Relaxed crystal structures

Fe2Se3 (Cmcm), relaxed in r2SCAN:
{"group": "Cmcm", "cell": {"a": 16.561, "b": 5.583, "c": 5.525}, "sites": [["Fe", "8e", 0.087, 0, 0], ["Se", "4c", 0, 0.256, 0.25], ["Se", "8g", 0.1656, 0.7747, 0.25]]}

Fe2Se3 (C2/m), relaxed in r2SCAN:
{"group": "C2/m", "cell": {"a": 5.541, "b": 16.597, "c": 5.684, "beta": 89.65}, "sites": [["Fe", "4g", 0, 0.0808, 0], ["Fe", "4g", 0, 0.2524, 0], ["Se", "4i", 0.2219, 0, 0.2426], ["Se", "8j", 0.2368, 0.1713, 0.7539]]}

FeSe2 (Cmce), relaxed in r2SCAN:
{"group": "Cmce", "cell": {"a": 5.542, "b": 13.243, "c": 9.428}, "sites": [["Fe", "8e", 0.25, 0.918, 0.25], ["Se", "8f", 0, 0.0345, 0.1174], ["Se", "8f", 0, 0.8213, 0.3866]]}

CaFe2Se4 (Cmmm), relaxed in r2SCAN:
{"group": "Cmmm", "cell": {"a": 7.935, "b": 11.438, "c": 4}, "sites": [["Ca", "2a", 0, 0, 0], ["Fe", "4j", 0, 0.3667, 0.5], ["Se", "4h", 0.2672, 0, 0.5], ["Se", "4i", 0, 0.2584, 0]]}

Fe2Se5 (Cmm2), relaxed in r2SCAN:
{"group": "Cmm2", "cell": {"a": 13.103, "b": 5.656, "c": 5.302}, "sites": [["Fe", "4c", 0.25, 0.25, 0], ["Se", "2a", 0, 0, -0.0087], ["Se", "4d", 0.1433, 0, 0.2683], ["Se", "4d", 0.3416, 0, 0.7451]]}

Fe2Se3 (C2/m), relaxed in r2SCAN:
{"group": "C2/m", "cell": {"a": 13.622, "b": 5.663, "c": 7.734, "beta": 117.96}, "sites": [["Fe", "8j", 0.3194, 0.2473, 0.1882], ["Se", "4i", 0.3447, 0, 0.9546], ["Se", "4i", 0.3, 0, 0.4041], ["Se", "4i", 0.0181, 0, 0.6681]]}

Fe2Se3 (C2/m), relaxed in r2SCAN:
{"group": "C2/m", "cell": {"a": 12.226, "b": 5.667, "c": 8.798, "beta": 122.71}, "sites": [["Fe", "8j", 0.3577, 0.2523, 0.1625], ["Se", "4i", 0.3279, 0, 0.9186], ["Se", "4i", 0.3829, 0, 0.4023], ["Se", "4i", 0.9708, 0, 0.7566]]}

Fe2Se3 (C2/m), relaxed in r2SCAN:
{"group": "C2/m", "cell": {"a": 15.191, "b": 5.642, "c": 6.104, "beta": 96.49}, "sites": [["Fe", "8j", 0.1635, 0.2481, 0.9519], ["Se", "4i", 0.2394, 0, 0.2391], ["Se", "4i", 0.0938, 0, 0.6912], ["Se", "4i", 0.4352, 0, 0.8656]]}

CaFe2Se4 (Cccm), relaxed in r2SCAN:
{"group": "Cccm", "cell": {"a": 6.425, "b": 10.009, "c": 10.565}, "sites": [["Ca", "4b", 0, 0.5, 0.25], ["Fe", "8l", 0.1066, 0.1333, 0], ["Se", "8k", 0.25, 0.25, 0.1753], ["Se", "8l", 0.2564, 0.9172, 0]]}

CaFe2Se4 (P4/nbm), relaxed in r2SCAN:
{"group": "P4/nbm", "origin": 1, "cell": {"a": 7.596, "c": 5.941}, "sites": [["Ca", "2a", 0, 0, 0], ["Fe", "2c", 0, 0.5, 0], ["Fe", "2d", 0, 0.5, 0.5], ["Se", "8m", 0.1721, 0.6721, 0.2477]]}
